Relaxed structures from a DFT study of CH3CH2CH adsorbed on Si-terminated Mo3Si(110)

They can include metastable forms and reference structures, such as a clean host or a free molecule. Learned potentials proposed many of the starting structures, and made any amorphous part.

A slab (C3H6Mo48Si24), relaxed in rev-vdW-DF2 with the first 32 atoms held:
81
Lattice="11.9807 0 0 -3.9936 11.2955 0 0 0 25" pbc="T T F"
Si 5.99 0 6
Si 9.984 1.412 6
Si 1.997 2.824 6
Si 5.99 4.236 6
Si -1.997 5.648 6
Si 1.997 7.06 6
Si 5.99 8.472 6
Si -1.997 9.884 6
Mo 0.499 0.706 6.865
Mo 3.494 0.706 6.865
Mo -0.499 3.53 6.865
Mo 8.486 3.53 6.865
Mo 4.493 6.354 6.865
Mo 7.488 6.354 6.865
Mo 0.499 9.178 6.865
Mo 3.494 9.178 6.865
Mo 7.987 0.706 7.729
Mo 5.99 2.118 7.729
Mo 3.994 3.53 7.729
Mo 1.997 4.942 7.729
Mo 0 6.354 7.729
Mo -1.997 7.766 7.729
Mo 7.987 9.178 7.729
Mo 5.99 10.589 7.729
Mo 1.498 2.118 8.594
Mo 10.483 2.118 8.594
Mo 6.489 4.942 8.594
Mo 9.485 4.942 8.594
Mo 2.496 7.766 8.594
Mo 5.491 7.766 8.594
Mo -1.498 10.589 8.594
Mo 1.498 10.589 8.594
Si 0.01 0.009 9.439
Si 3.987 1.395 9.439
Si 7.997 2.836 9.43
Si 0.003 4.239 9.439
Si 3.998 5.668 9.447
Si 7.975 7.047 9.44
Si 0 8.478 9.438
Si 3.995 9.874 9.427
Mo 9.427 0.618 10.319
Mo 6.552 0.798 10.317
Mo 5.431 3.446 10.314
Mo 2.562 3.61 10.307
Mo -1.453 6.435 10.312
Mo -2.543 9.086 10.314
Mo 6.55 9.26 10.32
Mo 1.434 6.305 10.38
Mo 2.022 9.203 11.11
Mo 1.996 0.698 11.16
Mo -0.003 2.108 11.152
Mo 9.971 3.518 11.15
Mo 7.984 4.932 11.157
Mo 5.99 6.352 11.167
Mo 4.008 7.787 11.162
Mo 0.005 10.581 11.162
Mo 0.393 4.798 12.037
Mo 4.452 2.055 12.104
Mo 7.532 2.182 12.104
Mo 3.523 4.993 12.105
Mo 8.462 7.694 12.104
Mo 4.45 10.523 12.111
Mo 7.544 10.655 12.105
Mo -0.372 7.878 12.17
Si 6.037 0.054 12.682
Si 9.937 1.342 12.686
Si 2.044 2.882 12.684
Si 5.937 4.174 12.686
Si -1.946 5.716 12.682
Si 6.053 8.534 12.691
Si -2.032 9.807 12.701
Si 2.045 7.037 12.777
C 0.748 7.613 14.047
H 0.989 8.627 14.417
H 0.251 5.645 14.794
C 0.42 6.667 15.19
H -0.548 6.97 15.633
H 2.449 6.252 15.857
C 1.499 6.623 16.273
H 1.685 7.627 16.685
H 1.206 5.963 17.103

A slab (C3H6Mo48Si24), relaxed in rev-vdW-DF2 with the first 32 atoms held:
81
Lattice="11.9807 0 0 -3.9936 11.2955 0 0 0 25" pbc="T T F"
Si 5.99 0 6
Si 9.984 1.412 6
Si 1.997 2.824 6
Si 5.99 4.236 6
Si -1.997 5.648 6
Si 1.997 7.06 6
Si 5.99 8.472 6
Si -1.997 9.884 6
Mo 0.499 0.706 6.865
Mo 3.494 0.706 6.865
Mo -0.499 3.53 6.865
Mo 8.486 3.53 6.865
Mo 4.493 6.354 6.865
Mo 7.488 6.354 6.865
Mo 0.499 9.178 6.865
Mo 3.494 9.178 6.865
Mo 7.987 0.706 7.729
Mo 5.99 2.118 7.729
Mo 3.994 3.53 7.729
Mo 1.997 4.942 7.729
Mo 0 6.354 7.729
Mo -1.997 7.766 7.729
Mo 7.987 9.178 7.729
Mo 5.99 10.589 7.729
Mo 1.498 2.118 8.594
Mo 10.483 2.118 8.594
Mo 6.489 4.942 8.594
Mo 9.485 4.942 8.594
Mo 2.496 7.766 8.594
Mo 5.491 7.766 8.594
Mo -1.498 10.589 8.594
Mo 1.498 10.589 8.594
Si 0.017 0.011 9.447
Si 3.984 1.41 9.427
Si 7.996 2.837 9.43
Si -0.008 4.22 9.44
Si 3.998 5.66 9.439
Si 7.989 7.063 9.439
Si 0.006 8.473 9.438
Si 3.98 9.872 9.439
Mo 9.426 0.622 10.314
Mo 6.556 0.796 10.317
Mo 5.428 3.446 10.319
Mo 2.554 3.614 10.32
Mo 1.427 6.28 10.314
Mo -1.436 6.423 10.312
Mo 6.543 9.267 10.307
Mo -2.52 9.101 10.38
Mo 0.015 10.621 11.111
Mo 2.012 0.727 11.162
Mo -0.001 2.117 11.166
Mo 9.976 3.524 11.157
Mo 7.98 4.925 11.15
Mo 5.982 6.348 11.152
Mo 3.986 7.762 11.16
Mo 1.987 9.18 11.162
Mo 8.385 7.617 12.037
Mo 4.444 2.056 12.111
Mo 7.533 2.181 12.104
Mo 0.439 4.895 12.104
Mo 3.538 5.016 12.105
Mo 4.447 10.53 12.104
Mo 7.526 10.634 12.105
Mo -0.436 7.923 12.171
Si 6.025 0.061 12.682
Si 9.944 1.341 12.686
Si 2.034 2.904 12.691
Si 5.94 4.169 12.686
Si -1.95 5.718 12.682
Si 1.936 7.001 12.701
Si 6.029 8.536 12.684
Si -2.035 9.921 12.776
C -1.064 8.89 14.048
H -0.189 9.453 14.421
H 9.223 7.768 14.79
C -1.85 8.265 15.188
H -1.245 7.452 15.632
H -2.918 10.04 15.854
C -2.253 9.267 16.271
H -1.369 9.777 16.684
H -2.779 8.771 17.1

A slab (C3H6Mo48Si24), relaxed in rev-vdW-DF2 with the first 32 atoms held:
81
Lattice="11.9807 0 0 -3.9936 11.2955 0 0 0 25" pbc="T T F"
Si 5.99 0 6
Si 9.984 1.412 6
Si 1.997 2.824 6
Si 5.99 4.236 6
Si -1.997 5.648 6
Si 1.997 7.06 6
Si 5.99 8.472 6
Si -1.997 9.884 6
Mo 0.499 0.706 6.865
Mo 3.494 0.706 6.865
Mo -0.499 3.53 6.865
Mo 8.486 3.53 6.865
Mo 4.493 6.354 6.865
Mo 7.488 6.354 6.865
Mo 0.499 9.178 6.865
Mo 3.494 9.178 6.865
Mo 7.987 0.706 7.729
Mo 5.99 2.118 7.729
Mo 3.994 3.53 7.729
Mo 1.997 4.942 7.729
Mo 0 6.354 7.729
Mo -1.997 7.766 7.729
Mo 7.987 9.178 7.729
Mo 5.99 10.589 7.729
Mo 1.498 2.118 8.594
Mo 10.483 2.118 8.594
Mo 6.489 4.942 8.594
Mo 9.485 4.942 8.594
Mo 2.496 7.766 8.594
Mo 5.491 7.766 8.594
Mo -1.498 10.589 8.594
Mo 1.498 10.589 8.594
Si 0.012 0.013 9.435
Si 3.989 1.406 9.433
Si 7.989 2.836 9.425
Si -0.004 4.227 9.435
Si 4.003 5.669 9.446
Si 7.989 7.052 9.441
Si 0.005 8.48 9.444
Si 3.986 9.865 9.443
Mo 9.42 0.615 10.315
Mo 6.548 0.791 10.316
Mo 5.431 3.452 10.323
Mo 2.558 3.619 10.318
Mo 1.426 6.287 10.326
Mo -1.439 6.432 10.309
Mo 6.562 9.242 10.314
Mo -2.539 9.096 10.352
Mo 9.971 3.51 11.132
Mo 0.003 10.602 11.147
Mo 2.006 0.744 11.153
Mo -0.002 2.126 11.155
Mo 7.981 4.949 11.152
Mo 5.996 6.367 11.178
Mo 3.995 7.774 11.174
Mo 1.991 9.181 11.171
Mo 4.445 2.062 12.108
Mo 7.529 2.188 12.101
Mo 0.439 4.871 12.105
Mo 3.534 5.018 12.112
Mo -0.475 7.843 12.138
Mo 4.449 10.526 12.109
Mo 7.514 10.687 12.067
Mo 8.532 7.688 12.187
Si 6.031 0.068 12.687
Si 9.927 1.361 12.687
Si 2.041 2.913 12.692
Si 5.943 4.181 12.691
Si -1.95 5.615 12.657
Si 1.932 7.004 12.704
Si 6.069 8.545 12.698
Si -2.038 9.979 12.719
C -2.107 8.502 13.858
H -1.066 8.001 14.044
H 8.14 6.698 15.24
C -2.686 8.547 15.279
H 8.396 9.184 15.262
H -2.172 6.494 15.828
C 8.938 7.169 15.838
H -1.959 9.038 15.952
H 8.587 7.25 16.878

A slab (C3H6Mo48Si24), relaxed in rev-vdW-DF2 with the first 32 atoms held:
81
Lattice="11.9807 0 0 -3.9936 11.2955 0 0 0 25" pbc="T T F"
Si 5.99 0 6
Si 9.984 1.412 6
Si 1.997 2.824 6
Si 5.99 4.236 6
Si -1.997 5.648 6
Si 1.997 7.06 6
Si 5.99 8.472 6
Si -1.997 9.884 6
Mo 0.499 0.706 6.865
Mo 3.494 0.706 6.865
Mo -0.499 3.53 6.865
Mo 8.486 3.53 6.865
Mo 4.493 6.354 6.865
Mo 7.488 6.354 6.865
Mo 0.499 9.178 6.865
Mo 3.494 9.178 6.865
Mo 7.987 0.706 7.729
Mo 5.99 2.118 7.729
Mo 3.994 3.53 7.729
Mo 1.997 4.942 7.729
Mo 0 6.354 7.729
Mo -1.997 7.766 7.729
Mo 7.987 9.178 7.729
Mo 5.99 10.589 7.729
Mo 1.498 2.118 8.594
Mo 10.483 2.118 8.594
Mo 6.489 4.942 8.594
Mo 9.485 4.942 8.594
Mo 2.496 7.766 8.594
Mo 5.491 7.766 8.594
Mo -1.498 10.589 8.594
Mo 1.498 10.589 8.594
Si 0.014 0.012 9.438
Si 3.988 1.411 9.438
Si 7.985 2.82 9.439
Si -0.005 4.224 9.438
Si 4.002 5.664 9.44
Si 7.978 7.047 9.43
Si 0.011 8.474 9.427
Si 3.976 9.873 9.447
Mo 9.431 0.617 10.307
Mo 5.43 3.46 10.312
Mo 2.567 3.604 10.314
Mo 1.44 6.269 10.32
Mo -1.434 6.438 10.319
Mo -2.562 9.087 10.317
Mo 6.548 9.261 10.314
Mo 6.513 0.782 10.38
Mo 7.994 4.958 11.15
Mo -0.015 10.558 11.11
Mo 2.006 0.703 11.161
Mo 0.008 2.122 11.159
Mo 9.993 3.536 11.152
Mo 5.998 6.359 11.158
Mo 3.995 7.767 11.166
Mo 1.983 9.159 11.164
Mo 7.589 2.265 12.037
Mo 0.457 4.868 12.106
Mo 3.555 4.989 12.102
Mo 8.441 7.702 12.104
Mo -0.45 7.828 12.111
Mo 4.456 10.545 12.106
Mo 7.534 10.649 12.104
Mo 4.422 1.956 12.171
Si 9.946 1.349 12.683
Si 2.058 2.883 12.701
Si 5.945 4.162 12.682
Si -1.946 5.715 12.686
Si 1.96 6.979 12.691
Si 6.031 8.541 12.686
Si -2.032 9.822 12.681
Si 2.039 11.268 12.78
C 5.029 0.979 14.052
H 4.155 0.396 14.397
H 6.679 2.123 14.864
C 5.767 1.608 15.225
H 4.596 3.443 15.366
H 6.117 0.817 15.915
C 4.894 2.595 16.002
H 3.972 2.107 16.355
H 5.429 2.989 16.879

A slab (C3H6Mo48Si24), relaxed in rev-vdW-DF2 with the first 32 atoms held:
81
Lattice="11.9807 0 0 -3.9936 11.2955 0 0 0 25" pbc="T T F"
Si 5.99 0 6
Si 9.984 1.412 6
Si 1.997 2.824 6
Si 5.99 4.236 6
Si -1.997 5.648 6
Si 1.997 7.06 6
Si 5.99 8.472 6
Si -1.997 9.884 6
Mo 0.499 0.706 6.865
Mo 3.494 0.706 6.865
Mo -0.499 3.53 6.865
Mo 8.486 3.53 6.865
Mo 4.493 6.354 6.865
Mo 7.488 6.354 6.865
Mo 0.499 9.178 6.865
Mo 3.494 9.178 6.865
Mo 7.987 0.706 7.729
Mo 5.99 2.118 7.729
Mo 3.994 3.53 7.729
Mo 1.997 4.942 7.729
Mo 0 6.354 7.729
Mo -1.997 7.766 7.729
Mo 7.987 9.178 7.729
Mo 5.99 10.589 7.729
Mo 1.498 2.118 8.594
Mo 10.483 2.118 8.594
Mo 6.489 4.942 8.594
Mo 9.485 4.942 8.594
Mo 2.496 7.766 8.594
Mo 5.491 7.766 8.594
Mo -1.498 10.589 8.594
Mo 1.498 10.589 8.594
Si 0.007 0.007 9.435
Si 3.985 1.396 9.436
Si 7.995 2.825 9.442
Si -0.01 4.23 9.425
Si 4.009 5.66 9.442
Si 7.97 7.044 9.446
Si 0.004 8.478 9.432
Si 3.988 9.877 9.441
Mo 9.432 0.626 10.312
Mo 5.455 3.439 10.314
Mo 2.56 3.621 10.315
Mo 1.437 6.269 10.316
Mo -1.444 6.438 10.322
Mo -2.56 9.09 10.318
Mo 6.529 9.268 10.326
Mo 6.552 0.773 10.352
Mo 0.014 2.137 11.132
Mo 1.985 9.17 11.145
Mo 1.988 0.706 11.156
Mo 9.976 3.534 11.151
Mo 7.977 4.932 11.178
Mo 5.982 6.349 11.174
Mo 3.988 7.77 11.169
Mo -0.033 10.567 11.153
Mo 4.41 2.061 12.068
Mo 0.447 4.88 12.101
Mo 3.54 5.005 12.108
Mo 8.427 7.703 12.112
Mo -0.463 7.829 12.107
Mo 4.422 10.535 12.133
Mo 7.534 10.671 12.105
Mo 7.577 2.094 12.188
Si 5.88 0.01 12.724
Si 10.031 1.381 12.668
Si 2.026 2.895 12.687
Si 5.949 4.135 12.697
Si -1.961 5.712 12.69
Si 1.946 6.999 12.686
Si 6.021 8.55 12.704
Si -2.067 9.813 12.693
C 7.28 0.545 13.841
H 4.088 10.998 14.016
C 7.102 1.047 15.276
H 6.365 1.866 15.268
H 8.055 1.486 15.623
H 1.686 10.834 15.945
H 3.387 10.406 16.244
C 2.666 11.239 16.24
H 6.58 0.327 17.268
